Relaxed structures from a DFT study of an O dangling bond (backed by three Hf) near the interface of amorphous HfO2 on monolayer MoS2

They can include metastable forms and reference structures, such as a clean host or a free molecule. Learned potentials proposed many of the starting structures, and made any amorphous part.

A periodic cell (H7Hf46Mo16O96S32, net moment 1 μB), relaxed in r2SCAN+rVV10:
197
Lattice="12.6898 0 0 0 10.9897 0 0 0 19.6023" pbc="T T T"
S 7.702 1.471 1.539
S 9.312 4.195 1.542
S 10.905 6.942 1.512
S 7.702 6.957 1.527
S 9.313 9.734 1.533
S 12.508 9.717 1.524
S 1.383 1.467 1.575
S 4.532 1.472 1.579
S 10.904 1.475 1.56
S 2.96 4.21 1.6
S 6.117 4.212 1.557
S 12.498 4.198 1.56
S 1.392 6.953 1.558
S 4.528 6.974 1.59
S 2.974 9.721 1.57
S 6.119 9.723 1.576
Mo 12.478 0.54 3.114
Mo 2.955 0.554 3.143
Mo 6.13 0.558 3.123
Mo 9.298 0.562 3.089
Mo 1.375 3.289 3.148
Mo 4.551 3.298 3.139
Mo 7.718 3.304 3.095
Mo 10.894 3.306 3.115
Mo 2.964 6.045 3.142
Mo 6.133 6.049 3.108
Mo 9.3 6.042 3.068
Mo 12.483 6.04 3.098
Mo 1.382 8.787 3.104
Mo 4.549 8.798 3.136
Mo 7.718 8.791 3.083
Mo 10.914 8.785 3.055
S 7.733 6.967 4.642
S 10.874 6.959 4.61
S 9.325 9.685 4.592
S 12.477 9.684 4.633
S 1.351 1.448 4.68
S 4.551 1.466 4.694
S 7.722 1.48 4.661
S 10.865 1.462 4.659
S 2.973 4.212 4.702
S 6.154 4.226 4.668
S 9.3 4.233 4.655
S 12.467 4.228 4.676
S 1.368 6.959 4.673
S 4.566 6.961 4.686
S 2.955 9.698 4.683
S 6.157 9.708 4.678
H 9.239 10.143 6.728
H 11.225 7.448 7.056
O 2.485 2.043 7.173
O 12.024 2.561 7.317
O 12.143 7.567 7.332
O 11.718 10.724 7.265
H 6.294 5.392 7.427
O 9.058 10.849 7.36
O 6.679 6.286 7.514
O 1.604 4.759 7.578
O 3.616 6.61 7.627
Hf 10.518 1.368 7.664
O 5.363 3.856 7.782
O 4.283 9.806 7.803
O 1.871 9.821 7.924
O 8.957 2.761 8.118
O 5.202 1.082 8.23
Hf 3.117 0.548 8.314
Hf 1.002 2.857 8.299
Hf 3.619 4.695 8.262
O 11.05 5.053 8.257
Hf 12.59 9.391 8.342
Hf 0.132 5.854 8.54
O 7.549 8.948 8.471
Hf 6.715 2.595 8.645
Hf 3.221 8.233 8.608
Hf 5.97 10.2 8.832
O 1.282 7.543 9.048
Hf 7.188 7.008 9.238
O 7.492 0.627 9.284
O 1.026 1.125 9.265
O 9.102 6.421 9.343
Hf 9.602 4.354 9.432
O 10.681 8.806 9.372
Hf 9.085 10.029 9.419
O 10.476 0.648 9.507
O 2.968 3.16 9.544
O 5.27 8.064 9.544
O 7.461 4.423 9.562
O 0.554 4.245 9.84
O 3.705 5.506 10.149
O 3.135 0.18 10.312
O 0.374 9.742 10.316
O 12.202 6.529 10.438
O 5.972 2.525 10.496
O 11.087 3.152 10.492
O 3.036 8.294 10.735
O 8.427 8.498 10.838
O 5.74 10.551 10.767
Hf 10.193 7.295 10.896
O 8.511 2.62 11.078
O 6.48 6.212 11.092
Hf 0.834 7.986 11.134
Hf 1.123 0.52 11.158
Hf 10.268 1.568 11.332
O 10.234 5.297 11.308
Hf 4.6 6.965 11.261
O 8.853 10.894 11.337
Hf 7.072 1.033 11.429
Hf 2.952 3.949 11.433
Hf 6.855 4.14 11.545
Hf 12.169 4.638 11.577
Hf 3.998 10.168 11.843
O 1.498 5.336 11.95
O 1.771 2.28 12.069
O 11.601 8.252 12.102
O 12.025 0.762 12.215
O 4.884 4.197 12.281
O 2.011 10.203 12.446
O 5.203 8.579 12.477
Hf 8.249 9.264 12.749
O 8.193 4.65 13.047
O 9.259 7.356 12.98
O 1.485 7.843 12.991
O 4.492 0.591 13.063
O 6.823 2.396 13.068
O 3.741 6.513 13.103
O 7.095 10.83 13.177
O 9.785 1.657 13.326
O 12.271 3.55 13.333
O 9.932 9.799 13.537
O 12.174 6.126 13.623
O 2.784 3.974 13.673
Hf 1.778 6.033 13.945
Hf 11.045 7.907 14.032
Hf 11.165 0.322 14.135
Hf 1.298 2.566 14.111
O 6.013 5.919 14.189
Hf 8.516 2.985 14.286
Hf 5.004 7.705 14.311
Hf 1.588 9.416 14.349
Hf 5.88 0.861 14.439
Hf 4.64 4.42 14.424
Hf 8.044 6.26 14.391
O 7.17 8.289 14.389
O 12.243 9.546 14.545
O 1.687 0.507 14.643
O 3.548 9.078 14.812
O 4.783 2.474 15.147
Hf 11.555 4.751 15.138
O 9.985 6.144 15.13
O 12.432 1.734 15.341
O 0.924 4.528 15.288
O 1.374 7.498 15.344
O 3.437 5.795 15.447
O 10.172 3.246 15.466
O 7.801 4.504 15.525
O 7.511 1.756 15.553
O 5.698 10.287 15.685
O 10.174 0.507 15.822
O 9.907 8.691 15.889
O 2.253 2.561 16.09
O 5.231 7.773 16.343
O 11.988 6.531 16.375
O 7.839 6.914 16.485
O 5.28 4.479 16.614
Hf 7.07 8.876 16.563
O 1.637 9.646 16.618
Hf 1.268 0.69 16.692
Hf 3.885 9.484 16.823
Hf 11.214 2.068 17.028
Hf 4.221 2.427 17.099
O 11.827 4.069 17.142
Hf 10.174 7.084 17.095
Hf 0.825 7.701 17.209
O 8.066 10.493 17.203
O 3.329 0.499 17.293
Hf 1.215 3.956 17.261
Hf 7.185 5.052 17.331
O 12.069 0.097 17.41
Hf 3.796 5.959 17.419
Hf 10.257 10.155 17.359
Hf 7.735 1.529 17.514
O 1.62 5.895 17.826
O 3.059 7.888 17.79
O 5.788 1.546 17.944
O 11.626 8.432 17.924
O 0.538 2.191 18.002
O 3.234 3.968 18.049
O 5.642 9.379 18.147
O 9.74 1.264 18.206
O 7.806 3.418 18.164
O 9.174 5.636 18.231
O 8.994 8.476 18.285
O 5.651 6.111 18.522
H 5.846 10.246 18.528
H 9.554 4.82 18.576
H 5.801 6.993 18.888
H 8.882 8.248 19.213

A periodic cell (H7Hf46Mo16O96S32, charge +1), relaxed in r2SCAN+rVV10:
197
Lattice="12.6898 0 0 0 10.9897 0 0 0 19.6023" pbc="T T T"
S 10.918 6.936 1.526
S 7.714 6.951 1.539
S 9.326 9.725 1.544
S 12.522 9.709 1.54
S 1.397 1.46 1.59
S 4.543 1.466 1.594
S 7.713 1.466 1.551
S 10.917 1.466 1.571
S 2.973 4.204 1.615
S 6.128 4.207 1.569
S 9.323 4.189 1.552
S 12.512 4.192 1.573
S 1.406 6.947 1.577
S 4.54 6.967 1.605
S 2.985 9.712 1.589
S 6.13 9.715 1.589
Mo 12.49 0.534 3.128
Mo 6.142 0.552 3.135
Mo 9.31 0.556 3.097
Mo 7.729 3.299 3.105
Mo 10.905 3.3 3.123
Mo 6.146 6.043 3.12
Mo 9.311 6.036 3.078
Mo 12.493 6.032 3.112
Mo 1.393 8.778 3.124
Mo 7.73 8.785 3.094
Mo 10.926 8.779 3.068
Mo 2.968 0.549 3.16
Mo 1.389 3.282 3.163
Mo 4.564 3.292 3.153
Mo 2.978 6.038 3.159
Mo 4.561 8.79 3.152
S 10.884 6.951 4.619
S 9.337 9.681 4.6
S 12.484 9.68 4.645
S 1.368 1.445 4.691
S 4.567 1.46 4.705
S 7.736 1.474 4.668
S 10.876 1.458 4.665
S 2.986 4.204 4.714
S 6.168 4.219 4.678
S 9.312 4.226 4.662
S 12.476 4.218 4.684
S 1.378 6.949 4.686
S 4.582 6.953 4.699
S 7.746 6.96 4.651
S 2.969 9.69 4.696
S 6.172 9.702 4.688
H 9.258 10.144 6.735
H 11.188 7.454 7.091
O 2.477 2.05 7.156
O 11.713 10.735 7.246
O 12.011 2.578 7.311
O 12.118 7.569 7.325
H 6.294 5.391 7.433
O 9.057 10.854 7.355
O 6.68 6.285 7.511
O 1.598 4.769 7.573
O 3.612 6.618 7.617
Hf 10.506 1.377 7.67
O 5.359 3.863 7.776
O 4.277 9.814 7.795
O 1.863 9.831 7.91
O 8.951 2.762 8.117
O 5.195 1.088 8.224
Hf 3.111 0.552 8.31
Hf 0.994 2.865 8.298
Hf 3.616 4.704 8.258
O 11.038 5.056 8.255
Hf 12.584 9.398 8.336
Hf 0.13 5.866 8.537
O 7.546 8.951 8.466
Hf 6.707 2.595 8.644
Hf 3.216 8.242 8.599
Hf 5.966 10.201 8.828
O 1.269 7.557 9.03
Hf 7.186 7.015 9.238
O 7.488 0.629 9.278
O 1.02 1.13 9.254
O 9.105 6.419 9.335
Hf 9.585 4.348 9.448
O 10.678 8.809 9.363
Hf 9.08 10.03 9.419
O 10.479 0.647 9.505
O 2.949 3.162 9.528
O 5.266 8.069 9.533
O 7.456 4.426 9.56
O 0.534 4.251 9.826
O 3.708 5.498 10.145
O 3.13 0.181 10.304
O 0.366 9.751 10.304
O 12.204 6.534 10.435
O 5.967 2.528 10.494
O 11.085 3.153 10.491
O 3.028 8.293 10.721
O 8.426 8.497 10.832
O 5.736 10.555 10.761
Hf 10.194 7.299 10.898
O 8.513 2.628 11.065
O 6.474 6.216 11.086
Hf 0.829 7.998 11.13
Hf 1.118 0.523 11.153
Hf 10.268 1.567 11.335
O 10.23 5.3 11.307
Hf 4.593 6.971 11.255
O 8.851 10.896 11.333
Hf 7.067 1.034 11.426
Hf 2.958 3.941 11.438
Hf 6.848 4.143 11.549
Hf 12.165 4.641 11.583
Hf 3.995 10.175 11.843
O 1.499 5.321 11.941
O 1.771 2.28 12.063
O 11.597 8.26 12.098
O 12.023 0.761 12.214
O 4.884 4.193 12.285
O 2.003 10.2 12.435
O 5.194 8.582 12.471
Hf 8.246 9.264 12.749
O 8.19 4.652 13.045
O 9.259 7.357 12.977
O 1.481 7.84 12.983
O 4.489 0.599 13.057
O 6.826 2.396 13.062
O 3.737 6.512 13.095
O 7.089 10.829 13.172
O 9.78 1.657 13.323
O 12.268 3.545 13.329
O 9.929 9.799 13.539
O 12.168 6.12 13.606
O 2.785 3.971 13.67
Hf 1.778 6.031 13.938
Hf 11.044 7.907 14.033
Hf 11.163 0.323 14.137
Hf 1.297 2.564 14.109
O 6.009 5.919 14.187
Hf 8.513 2.988 14.287
Hf 5 7.704 14.307
Hf 1.587 9.415 14.343
Hf 5.878 0.862 14.437
Hf 4.64 4.419 14.428
Hf 8.041 6.261 14.39
O 7.166 8.29 14.384
O 12.241 9.547 14.542
O 1.684 0.507 14.637
O 3.547 9.082 14.805
O 4.784 2.474 15.15
Hf 11.553 4.752 15.132
O 9.98 6.143 15.127
O 12.43 1.734 15.341
O 0.922 4.528 15.282
O 1.376 7.497 15.335
O 3.435 5.796 15.443
O 10.171 3.246 15.464
O 7.798 4.505 15.526
O 7.507 1.756 15.551
O 5.696 10.291 15.685
O 10.17 0.51 15.826
O 9.906 8.693 15.89
O 2.251 2.561 16.088
O 5.228 7.775 16.34
O 11.984 6.542 16.356
O 7.837 6.917 16.485
O 5.277 4.482 16.617
Hf 7.067 8.879 16.56
O 1.636 9.646 16.611
Hf 1.266 0.69 16.689
Hf 3.883 9.486 16.82
Hf 11.213 2.072 17.028
Hf 4.218 2.425 17.102
O 11.824 4.076 17.139
Hf 10.17 7.082 17.092
Hf 0.825 7.703 17.201
O 8.065 10.495 17.208
O 3.326 0.5 17.295
Hf 1.213 3.958 17.257
Hf 7.18 5.055 17.331
O 12.066 0.097 17.41
Hf 3.792 5.96 17.417
Hf 10.254 10.154 17.361
Hf 7.732 1.532 17.512
O 1.615 5.897 17.822
O 3.057 7.89 17.789
O 5.787 1.546 17.95
O 11.626 8.427 17.927
O 0.533 2.193 18.001
O 3.23 3.968 18.051
O 5.64 9.38 18.149
O 9.738 1.267 18.211
O 7.8 3.421 18.168
O 9.171 5.639 18.238
O 8.995 8.475 18.289
O 5.646 6.121 18.528
H 5.846 10.253 18.517
H 9.551 4.814 18.565
H 5.794 7.016 18.86
H 8.88 8.235 19.212

A periodic cell (H7Hf46Mo16O96S32, net moment 1 μB), relaxed in HSE06+D3(BJ):
197
Lattice="12.6898 0 0 0 10.9897 0 0 0 19.6023" pbc="T T T"
S 7.659 1.534 1.548
S 1.335 7.021 1.538
S 7.657 7.022 1.53
S 10.849 7.007 1.52
S 2.922 9.789 1.545
S 9.258 9.802 1.543
S 12.447 9.789 1.519
S 1.325 1.531 1.562
S 4.485 1.536 1.562
S 10.849 1.544 1.572
S 2.908 4.272 1.575
S 6.076 4.27 1.556
S 9.265 4.26 1.555
S 12.437 4.264 1.554
S 4.483 7.04 1.569
S 6.074 9.791 1.563
Mo 10.861 8.853 3.041
Mo 2.905 0.619 3.103
Mo 6.078 0.622 3.098
Mo 9.248 0.627 3.087
Mo 12.429 0.608 3.093
Mo 1.324 3.357 3.109
Mo 4.498 3.362 3.103
Mo 7.669 3.366 3.085
Mo 10.846 3.372 3.107
Mo 2.912 6.111 3.096
Mo 6.081 6.112 3.082
Mo 9.249 6.107 3.062
Mo 12.437 6.107 3.072
Mo 1.332 8.857 3.065
Mo 4.497 8.867 3.095
Mo 7.664 8.855 3.065
S 1.305 1.517 4.63
S 4.494 1.532 4.642
S 7.662 1.541 4.631
S 10.826 1.528 4.639
S 2.921 4.282 4.643
S 6.09 4.289 4.625
S 9.249 4.296 4.627
S 12.432 4.298 4.633
S 1.327 7.031 4.616
S 4.504 7.03 4.628
S 7.672 7.031 4.606
S 10.831 7.027 4.579
S 9.269 9.745 4.563
S 12.437 9.747 4.592
S 2.902 9.767 4.626
S 6.094 9.771 4.631
H 9.157 10.185 6.671
H 11.36 7.463 6.852
O 2.487 2.019 7.221
O 12.181 7.559 7.345
O 11.794 10.82 7.313
H 6.33 5.383 7.438
O 9.094 10.841 7.37
O 11.929 2.755 7.5
O 1.634 4.765 7.612
O 6.728 6.258 7.561
Hf 10.525 1.391 7.658
O 3.65 6.576 7.669
O 5.372 3.834 7.824
O 4.301 9.781 7.809
O 1.885 9.776 7.943
O 5.209 1.052 8.246
O 8.924 2.754 8.166
O 10.942 5.04 8.214
Hf 3.115 0.507 8.307
Hf 1.035 2.849 8.338
Hf 3.647 4.682 8.306
Hf 12.591 9.414 8.336
Hf 0.208 5.875 8.533
O 7.573 8.927 8.479
Hf 3.255 8.213 8.604
Hf 6.691 2.554 8.658
Hf 5.987 10.172 8.832
O 1.321 7.481 9.065
O 7.495 0.597 9.294
O 1.03 1.11 9.284
O 9.179 6.323 9.319
Hf 7.237 6.988 9.263
O 10.704 8.802 9.363
Hf 9.106 10.015 9.399
O 10.455 0.658 9.496
O 5.313 8.039 9.54
O 2.901 3.198 9.594
Hf 9.489 4.229 9.584
O 7.438 4.407 9.627
O 0.458 4.271 9.793
O 3.777 5.459 10.201
O 3.15 0.168 10.314
O 0.403 9.719 10.309
O 12.206 6.523 10.411
O 5.989 2.491 10.522
O 11.085 3.129 10.559
O 3.064 8.278 10.713
O 8.466 8.448 10.822
O 5.761 10.517 10.767
Hf 10.229 7.274 10.895
O 8.553 2.627 11.054
O 6.5 6.203 11.118
Hf 0.847 7.969 11.138
Hf 1.155 0.502 11.17
Hf 4.627 6.971 11.262
O 8.865 10.858 11.329
Hf 7.087 0.994 11.428
Hf 10.299 1.515 11.351
O 10.251 5.289 11.352
Hf 2.993 3.932 11.494
Hf 6.835 4.107 11.608
Hf 12.173 4.627 11.6
O 1.507 5.291 11.942
Hf 4.021 10.168 11.852
O 1.8 2.254 12.091
O 11.621 8.216 12.095
O 12.045 0.729 12.212
O 4.91 4.131 12.346
O 2.038 10.174 12.444
O 5.192 8.567 12.492
Hf 8.272 9.231 12.746
O 4.541 0.595 13.043
O 9.276 7.339 12.986
O 1.512 7.813 12.98
O 6.878 2.356 13.062
O 8.201 4.622 13.065
O 3.762 6.471 13.088
O 7.115 10.794 13.17
O 9.799 1.625 13.323
O 12.299 3.532 13.339
O 9.95 9.769 13.53
O 12.195 6.101 13.627
O 2.796 3.962 13.697
Hf 1.788 6.011 13.948
Hf 11.052 7.888 14.038
Hf 11.184 0.294 14.144
Hf 1.311 2.544 14.126
O 6.029 5.894 14.198
Hf 8.546 2.965 14.307
Hf 5.006 7.67 14.314
Hf 5.914 0.844 14.439
Hf 8.062 6.242 14.409
O 7.179 8.259 14.379
Hf 1.604 9.387 14.351
Hf 4.651 4.409 14.47
O 12.262 9.526 14.511
O 1.693 0.475 14.641
O 3.56 9.05 14.811
O 10.012 6.136 15.132
O 4.807 2.444 15.157
Hf 11.578 4.735 15.154
O 12.446 1.705 15.334
O 0.943 4.502 15.296
O 1.36 7.477 15.332
O 3.454 5.806 15.447
O 10.202 3.227 15.456
O 7.825 4.492 15.532
O 7.533 1.733 15.557
O 5.708 10.267 15.67
O 10.195 0.479 15.817
O 9.98 8.66 15.886
O 2.262 2.526 16.088
O 5.236 7.761 16.337
O 12.011 6.473 16.41
O 7.855 6.91 16.491
O 5.29 4.472 16.602
Hf 7.054 8.861 16.561
O 1.654 9.615 16.606
Hf 1.284 0.659 16.69
Hf 3.891 9.452 16.825
Hf 11.237 2.032 17.029
Hf 4.234 2.38 17.107
O 11.849 4.022 17.14
Hf 10.214 7.069 17.114
Hf 0.85 7.665 17.216
O 8.085 10.453 17.187
O 3.337 0.469 17.291
Hf 1.231 3.921 17.269
Hf 7.211 5.032 17.342
O 12.087 0.07 17.4
Hf 3.806 5.927 17.431
Hf 10.281 10.131 17.361
Hf 7.751 1.493 17.524
O 1.649 5.857 17.825
O 3.062 7.857 17.779
O 5.804 1.514 17.935
O 11.678 8.401 17.919
O 0.555 2.152 17.99
O 3.25 3.931 18.029
O 7.818 3.384 18.14
O 5.642 9.365 18.134
O 9.756 1.222 18.188
O 9.185 5.611 18.214
O 9.079 8.47 18.306
O 5.659 6.054 18.517
H 5.834 10.215 18.544
H 9.556 4.829 18.629
H 5.812 6.853 19.026
H 8.994 8.303 19.245

A periodic cell (H7Hf46Mo16O96S32, charge -1), relaxed in HSE06+D3(BJ):
197
Lattice="12.6898 0 0 0 10.9897 0 0 0 19.6023" pbc="T T T"
S 1.332 6.966 1.547
S 7.653 6.97 1.538
S 10.847 6.955 1.527
S 12.444 9.732 1.527
S 1.323 1.476 1.57
S 4.48 1.481 1.571
S 7.653 1.48 1.551
S 10.846 1.487 1.574
S 2.903 4.217 1.585
S 6.07 4.219 1.56
S 9.261 4.208 1.557
S 12.436 4.21 1.561
S 4.478 6.986 1.579
S 2.918 9.733 1.556
S 6.07 9.734 1.573
S 9.254 9.745 1.554
Mo 2.901 0.564 3.112
Mo 6.074 0.568 3.104
Mo 9.244 0.573 3.089
Mo 12.426 0.552 3.099
Mo 1.319 3.301 3.119
Mo 4.494 3.308 3.11
Mo 7.665 3.313 3.087
Mo 10.842 3.317 3.109
Mo 2.908 6.056 3.105
Mo 6.078 6.058 3.089
Mo 9.247 6.054 3.066
Mo 12.433 6.052 3.08
Mo 1.328 8.801 3.075
Mo 4.493 8.812 3.106
Mo 7.661 8.8 3.076
Mo 10.858 8.797 3.051
S 1.3 1.46 4.641
S 4.49 1.477 4.65
S 7.66 1.489 4.634
S 10.819 1.473 4.637
S 6.088 4.234 4.63
S 9.246 4.242 4.63
S 12.424 4.241 4.641
S 1.322 6.975 4.626
S 4.501 6.974 4.638
S 7.671 6.975 4.614
S 10.827 6.971 4.588
S 2.897 9.712 4.636
S 6.09 9.718 4.641
S 9.268 9.693 4.574
S 12.434 9.694 4.601
S 2.916 4.227 4.652
H 9.186 10.158 6.702
H 11.323 7.453 6.929
O 2.496 2.041 7.202
O 12.025 2.563 7.345
O 12.192 7.574 7.321
O 11.732 10.73 7.288
O 9.066 10.841 7.366
H 6.305 5.393 7.452
O 6.703 6.275 7.54
Hf 10.53 1.362 7.648
O 1.618 4.76 7.603
O 3.621 6.604 7.669
O 5.378 3.865 7.821
O 4.29 9.809 7.82
O 1.881 9.821 7.936
O 8.97 2.768 8.125
O 5.214 1.082 8.242
Hf 3.118 0.549 8.318
Hf 1.017 2.859 8.298
Hf 3.629 4.693 8.291
O 11.057 5.081 8.258
Hf 12.599 9.393 8.34
Hf 0.141 5.859 8.544
O 7.553 8.959 8.487
Hf 3.224 8.24 8.612
Hf 6.729 2.599 8.657
Hf 5.976 10.213 8.837
O 1.286 7.55 9.067
Hf 7.199 7.024 9.245
O 7.498 0.626 9.299
O 1.054 1.136 9.283
Hf 9.625 4.359 9.421
O 9.101 6.419 9.359
O 10.693 8.803 9.378
Hf 9.1 10.03 9.416
O 10.465 0.657 9.502
O 2.966 3.183 9.579
O 7.491 4.397 9.587
O 5.282 8.064 9.551
O 0.532 4.245 9.835
O 3.725 5.496 10.184
O 3.148 0.179 10.325
O 0.384 9.752 10.319
O 12.226 6.532 10.449
O 5.993 2.521 10.513
O 11.077 3.156 10.511
O 3.051 8.297 10.732
O 8.451 8.496 10.846
O 5.75 10.542 10.773
Hf 10.212 7.294 10.889
O 8.514 2.597 11.113
O 6.483 6.203 11.085
Hf 0.844 8.001 11.138
Hf 1.145 0.522 11.163
Hf 10.273 1.563 11.33
O 10.256 5.305 11.305
Hf 4.614 6.973 11.257
O 8.863 10.884 11.34
Hf 7.082 1.025 11.437
Hf 2.984 3.944 11.462
Hf 6.877 4.128 11.557
Hf 12.183 4.636 11.574
Hf 4.013 10.172 11.849
O 1.509 5.306 11.967
O 1.798 2.271 12.091
O 11.615 8.246 12.101
O 12.038 0.767 12.208
O 4.915 4.172 12.31
O 2.026 10.194 12.447
O 5.196 8.573 12.488
Hf 8.273 9.262 12.752
O 9.273 7.359 12.989
O 1.512 7.832 12.988
O 4.523 0.591 13.061
O 6.846 2.382 13.086
O 8.209 4.646 13.061
O 3.762 6.49 13.098
O 7.111 10.819 13.18
O 9.808 1.654 13.328
O 12.295 3.558 13.339
O 9.952 9.796 13.537
O 12.196 6.132 13.647
O 2.806 3.97 13.691
Hf 1.79 6.027 13.945
Hf 11.058 7.912 14.028
Hf 11.188 0.321 14.125
Hf 1.312 2.567 14.115
O 6.036 5.918 14.194
Hf 8.541 2.981 14.291
Hf 5.007 7.687 14.31
Hf 1.604 9.406 14.349
Hf 5.904 0.865 14.437
Hf 4.66 4.422 14.432
Hf 8.067 6.26 14.406
O 7.181 8.282 14.388
O 12.264 9.549 14.517
O 1.696 0.495 14.643
O 3.561 9.066 14.813
O 10.015 6.156 15.139
O 4.803 2.469 15.153
Hf 11.579 4.753 15.15
O 12.45 1.727 15.332
O 0.946 4.518 15.293
O 1.363 7.495 15.34
O 3.462 5.811 15.442
O 10.197 3.248 15.457
O 7.83 4.51 15.529
O 7.536 1.751 15.558
O 5.706 10.286 15.678
O 10.204 0.498 15.812
O 9.979 8.678 15.887
O 2.267 2.546 16.088
O 5.236 7.776 16.339
O 12.016 6.478 16.433
O 7.855 6.928 16.496
O 5.3 4.485 16.602
Hf 7.055 8.879 16.554
O 1.66 9.636 16.613
Hf 1.289 0.68 16.687
Hf 3.893 9.472 16.822
Hf 11.238 2.05 17.02
Hf 4.239 2.408 17.099
O 11.853 4.035 17.139
Hf 10.217 7.087 17.112
Hf 0.855 7.681 17.216
O 8.087 10.468 17.19
O 3.342 0.49 17.29
Hf 1.235 3.939 17.264
Hf 7.213 5.047 17.335
O 12.092 0.093 17.403
Hf 3.814 5.944 17.42
Hf 10.288 10.149 17.351
Hf 7.755 1.511 17.518
O 1.659 5.873 17.826
O 3.067 7.874 17.781
O 5.807 1.536 17.933
O 11.684 8.425 17.915
O 0.564 2.172 17.992
O 3.257 3.951 18.03
O 7.822 3.402 18.142
O 5.644 9.384 18.136
O 9.758 1.243 18.184
O 9.192 5.626 18.216
O 9.09 8.487 18.311
O 5.665 6.073 18.518
H 5.837 10.242 18.53
H 9.563 4.835 18.612
H 5.819 6.887 19.002
H 9.018 8.328 19.251
